Relaxed structures: I4/mmm Y2BiO2(001) on P-4m2 InGaP2(100) [zincblende (110)]

3 cells of Y2BiO2(001) on 2 of InGaP2(100), with [010] along [010]; the film is strained by +3.4% and −1.3% in the plane and −0.5% along its normal. The learned potential PET-MAD placed the film on the substrate, for up to three pairs of terminations. DFT then relaxed up to 6 Å on each side of the interface, with the rest of the substrate held and the rest of the film rigid, and the same atoms of each slab alone.

The interface (6 Bi, 12 Ga, 12 In, 12 O, 24 P and 12 Y atoms), relaxed in r2SCAN+rVV10:
78
Lattice="3.9847 0 0 0 11.4185 0 0 0 50.4" pbc="T T F"
P 3.98 1.449 7.254
P 3.98 7.159 7.254
Ga 1.989 2.497 7.948
Ga 1.989 8.206 7.948
In 0.002 0.016 9.391
In 0.002 5.725 9.391
P 1.992 4.179 9.566
P 1.992 9.888 9.566
P 0.002 1.523 11.475
Ga 1.995 2.837 11.539
P 0.002 7.232 11.475
Ga 1.995 8.547 11.539
In 0 0 13.498
P 1.992 4.161 13.498
In 0 5.709 13.498
P 1.992 9.87 13.498
P 0 1.548 15.49
Ga 1.992 2.855 15.49
P 0 7.257 15.49
Ga 1.992 8.564 15.49
In 0 0 17.482
P 1.992 4.161 17.482
In 0 5.709 17.482
P 1.992 9.87 17.482
P 0 1.548 19.475
Ga 1.992 2.855 19.475
P 0 7.257 19.475
Ga 1.992 8.564 19.475
In 0 0 21.467
P 1.992 4.161 21.467
In 0 5.709 21.467
P 1.992 9.87 21.467
P 0 1.548 23.459
Ga 1.992 2.855 23.459
P 0 7.257 23.459
Ga 1.992 8.564 23.459
P 1.991 4.164 25.422
In 3.984 5.72 25.479
P 1.991 9.868 25.464
In 3.984 11.409 25.451
Ga 1.991 2.83 27.376
P 3.983 1.511 27.477
P 3.983 7.273 27.463
Ga 1.99 8.58 27.472
P 1.989 4.19 29.312
In 3.982 0.017 29.544
In 3.981 5.783 29.539
P 1.99 9.654 29.613
Y 1.99 7.406 31.883
Y 1.99 3.54 31.993
Y 1.99 11.111 32.078
O 3.982 7.385 32.933
O 3.982 3.548 32.965
O 1.99 5.482 33.013
O 1.99 1.642 33.093
O 1.99 9.206 33.135
O 3.982 11.114 33.118
Y 3.982 5.488 34.065
Y 3.982 1.644 34.155
Y 3.982 9.202 34.194
Bi 1.989 3.532 36.382
Bi 1.989 7.338 36.382
Bi 1.989 11.144 36.382
Y 3.974 1.631 38.57
Y 3.974 5.437 38.57
Y 3.974 9.243 38.57
O 1.984 1.63 39.613
O 1.984 5.436 39.613
O 1.984 9.242 39.613
O 3.976 3.533 39.692
O 3.976 7.339 39.692
O 3.976 11.145 39.692
Y 1.982 3.532 40.746
Y 1.982 7.339 40.746
Y 1.982 11.145 40.746
Bi 3.977 1.627 43.211
Bi 3.977 5.434 43.211
Bi 3.977 9.24 43.211

The strained slab of I4/mmm Y2BiO2(001) alone (6 Bi, 12 O and 12 Y atoms), relaxed in r2SCAN+rVV10:
30
Lattice="3.9847 0 0 0 11.4185 0 0 0 25.6" pbc="T T F"
Y 1.988 3.501 7.304
Y 1.988 7.308 7.304
Y 1.988 11.114 7.304
O 3.981 3.501 8.185
O 3.981 7.307 8.185
O 3.981 11.113 8.184
O 1.988 1.598 8.287
O 1.988 5.404 8.287
O 1.988 9.21 8.287
Y 3.98 1.598 9.461
Y 3.981 5.404 9.461
Y 3.981 9.211 9.461
Bi 1.988 3.5 11.488
Bi 1.988 7.306 11.488
Bi 1.988 11.112 11.488
Y 3.973 1.599 13.676
Y 3.973 5.405 13.676
Y 3.973 9.211 13.676
O 1.983 1.597 14.719
O 1.983 5.404 14.719
O 1.983 9.21 14.719
O 3.975 3.501 14.798
O 3.975 7.307 14.798
O 3.975 11.113 14.798
Y 1.981 3.5 15.852
Y 1.981 7.306 15.852
Y 1.981 11.113 15.852
Bi 3.975 1.595 18.317
Bi 3.975 5.401 18.317
Bi 3.975 9.207 18.317

The interface (6 Bi, 12 Ga, 12 In, 12 O, 24 P and 12 Y atoms), relaxed in r2SCAN+rVV10:
78
Lattice="3.9847 0 0 0 11.4185 0 0 0 50.4" pbc="T T F"
P 1.987 3.951 7.322
P 1.987 9.66 7.322
In 3.978 5.305 7.889
In 3.978 11.014 7.889
Ga 1.994 2.845 9.433
Ga 1.994 8.554 9.433
P 0.001 1.534 9.462
P 0.001 7.243 9.462
P 1.992 4.134 11.462
In 0.001 5.697 11.494
P 1.992 9.843 11.462
In 0.001 11.406 11.494
P 0 1.548 13.463
Ga 1.992 2.855 13.463
P 0 7.257 13.463
Ga 1.992 8.564 13.463
In 0 0 15.455
P 1.992 4.161 15.455
In 0 5.709 15.455
P 1.992 9.87 15.455
P 0 1.548 17.448
Ga 1.992 2.855 17.448
P 0 7.257 17.448
Ga 1.992 8.564 17.448
In 0 0 19.44
P 1.992 4.161 19.44
In 0 5.709 19.44
P 1.992 9.87 19.44
P 0 1.548 21.432
Ga 1.992 2.855 21.432
P 0 7.257 21.432
Ga 1.992 8.564 21.432
In 0 0 23.425
P 1.992 4.161 23.425
In 0 5.709 23.425
P 1.992 9.87 23.425
Ga 1.992 2.799 25.372
P 3.984 7.301 25.424
Ga 1.992 8.612 25.438
P 3.984 1.486 25.474
P 1.991 4.21 27.244
In 3.984 5.746 27.401
P 1.991 9.774 27.531
In 3.983 11.36 27.507
Ga 1.992 2.998 29.224
P 3.984 1.714 29.474
P 3.981 6.859 29.646
Ga 1.989 8.492 29.607
Y 3.98 4.513 31.754
Y 3.98 0.634 32.026
Y 3.981 8.24 32.035
O 1.988 4.475 32.783
O 1.988 0.661 32.961
O 3.98 2.605 32.965
O 3.98 6.29 33.059
O 1.988 8.22 33.085
O 3.98 10.161 33.105
Y 1.988 2.628 34.02
Y 1.988 6.287 34.103
Y 1.988 10.151 34.156
Bi 3.979 0.642 36.33
Bi 3.979 4.448 36.33
Bi 3.979 8.254 36.33
Y 1.98 2.547 38.519
Y 1.98 6.353 38.519
Y 1.98 10.159 38.519
O 1.981 0.643 39.64
O 3.974 2.546 39.561
O 1.981 4.449 39.64
O 3.974 6.352 39.561
O 1.981 8.255 39.64
O 3.974 10.158 39.561
Y 3.972 0.642 40.694
Y 3.972 4.449 40.694
Y 3.972 8.255 40.694
Bi 1.982 2.543 43.16
Bi 1.982 6.35 43.16
Bi 1.982 10.156 43.16

The interface (6 Bi, 12 Ga, 12 In, 12 O, 24 P and 12 Y atoms), relaxed in r2SCAN+rVV10:
78
Lattice="3.9847 0 0 0 11.4185 0 0 0 50.4" pbc="T T F"
P 3.98 1.449 7.673
P 3.98 7.159 7.673
Ga 1.989 2.497 8.367
Ga 1.989 8.206 8.367
In 0.002 0.016 9.81
In 0.002 5.725 9.81
P 1.992 4.179 9.984
P 1.992 9.888 9.984
P 0.002 1.523 11.894
P 0.002 7.232 11.894
Ga 1.995 2.837 11.958
Ga 1.995 8.547 11.958
In 0 0 13.916
P 1.992 4.161 13.916
In 0 5.709 13.916
P 1.992 9.87 13.916
P 0 1.548 15.909
Ga 1.992 2.855 15.909
P 0 7.257 15.909
Ga 1.992 8.564 15.909
In 0 0 17.901
P 1.992 4.161 17.901
In 0 5.709 17.901
P 1.992 9.87 17.901
P 0 1.548 19.893
Ga 1.992 2.855 19.893
P 0 7.257 19.893
Ga 1.992 8.564 19.893
In 0 0 21.886
P 1.992 4.161 21.886
In 0 5.709 21.886
P 1.992 9.87 21.886
P 0 1.548 23.878
Ga 1.992 2.855 23.878
P 0 7.257 23.878
Ga 1.992 8.564 23.878
P 2.002 9.961 25.797
In 0.009 0.08 25.931
P 2 4.101 25.898
In 0.007 5.646 25.857
P 0.017 7.3 27.74
Ga 2.008 8.549 27.658
P 0.015 1.541 28.03
Ga 2.006 2.861 27.958
P 2.013 4.525 29.676
P 2.016 9.688 29.7
In 0.024 6.18 30.012
In 0.027 11.308 29.993
Bi 2.084 7.94 31.695
Bi 2.052 0.864 32.055
Bi 2.06 3.881 32.176
Y 0.092 6.146 34.143
Y 0.084 10.011 34.167
Y 0.084 2.335 34.375
O 2.081 6.179 35.114
O 0.088 8.069 35.21
O 2.079 9.967 35.167
O 0.086 4.313 35.333
O 0.086 0.414 35.387
O 2.078 2.375 35.36
Y 2.08 8.072 36.313
Y 2.078 0.412 36.444
Y 2.079 4.319 36.423
Bi 0.087 2.365 38.5
Bi 0.087 6.171 38.5
Bi 0.087 9.977 38.5
Y 2.079 0.463 40.536
Y 2.079 4.269 40.536
Y 2.079 8.075 40.536
O 0.089 0.464 41.712
O 0.089 4.27 41.712
O 0.089 8.076 41.712
O 2.08 2.368 41.81
O 2.08 6.174 41.81
O 2.08 9.98 41.81
Y 0.088 2.368 42.702
Y 0.088 6.174 42.702
Y 0.088 9.98 42.702

The strained slab of I4/mmm Y2BiO2(001) alone (6 Bi, 12 O and 12 Y atoms), relaxed in r2SCAN+rVV10:
30
Lattice="3.9847 0 0 0 11.4185 0 0 0 25.6" pbc="T T F"
Bi 2.099 0.462 7.193
Bi 2.102 3.93 7.318
Bi 2.096 8.376 7.326
Y 0.106 6.163 9.656
Y 0.107 2.362 9.774
Y 0.106 9.96 9.772
O 2.099 6.161 10.728
O 2.099 2.353 10.823
O 2.099 9.97 10.822
O 0.106 0.452 10.881
O 0.107 4.282 10.855
O 0.106 8.041 10.856
Y 2.099 0.451 11.932
Y 2.099 4.286 11.88
Y 2.099 8.037 11.88
Bi 0.107 2.356 14.106
Bi 0.107 6.162 14.106
Bi 0.107 9.968 14.106
Y 2.099 0.454 16.142
Y 2.099 4.26 16.142
Y 2.099 8.066 16.142
O 0.108 0.455 17.318
O 0.108 4.261 17.318
O 0.108 8.067 17.318
O 2.1 2.359 17.416
O 2.1 6.165 17.416
O 2.1 9.971 17.416
Y 0.107 2.359 18.308
Y 0.107 6.165 18.308
Y 0.107 9.972 18.308
